Relaxed crystal structures

ScZr3Os4 (Im-3m), relaxed in PBEsol:
{"group": "Im-3m", "cell": {"a": 6.46}, "sites": [["Sc", "2a", 0, 0, 0], ["Zr", "6b", 0, 0.5, 0.5], ["Os", "8c", 0.25, 0.25, 0.25]]}

ScHf2ZrOs4 (I4/mmm), relaxed in r2SCAN:
{"group": "I4/mmm", "cell": {"a": 6.482, "c": 6.475}, "sites": [["Sc", "2a", 0, 0, 0], ["Zr", "2b", 0, 0, 0.5], ["Hf", "4c", 0, 0.5, 0], ["Os", "8f", 0.25, 0.25, 0.25]]}

ScZr4Os5 (R-3m), relaxed in r2SCAN:
{"group": "R-3m", "cell": {"a": 4.611, "c": 28.221}, "sites": [["Sc", "3a", 0, 0, 0], ["Zr", "6c", 0, 0, 0.2005], ["Zr", "6c", 0, 0, 0.3984], ["Os", "6c", 0, 0, 0.1005], ["Os", "6c", 0, 0, 0.2995], ["Os", "3b", 0, 0, 0.5]]}

Zr3Os4Al (R-3m), relaxed in r2SCAN:
{"group": "R-3m", "cell": {"a": 4.544, "c": 22.246}, "sites": [["Al", "3a", 0, 0, 0], ["Zr", "6c", 0, 0, 0.2543], ["Zr", "3b", 0, 0, 0.5], ["Os", "6c", 0, 0, 0.1238], ["Os", "6c", 0, 0, 0.3752]]}

ScZr4Os5 (C2/m), relaxed in r2SCAN:
{"group": "C2/m", "cell": {"a": 15.285, "b": 4.61, "c": 5.648, "beta": 119.52}, "sites": [["Sc", "2a", 0, 0, 0], ["Zr", "4i", 0.1985, 0, 0.5965], ["Zr", "4i", 0.4012, 0, 0.1971], ["Os", "2c", 0, 0, 0.5], ["Os", "4i", 0.2009, 0, 0.0998], ["Os", "4i", 0.399, 0, 0.6975]]}

ScZr4Os5 (P4/m), relaxed in r2SCAN:
{"group": "P4/m", "cell": {"a": 7.288, "c": 3.262}, "sites": [["Sc", "1a", 0, 0, 0], ["Zr", "4j", 0.1984, 0.3969, 0], ["Os", "1d", 0.5, 0.5, 0.5], ["Os", "4k", 0.302, 0.101, 0.5]]}
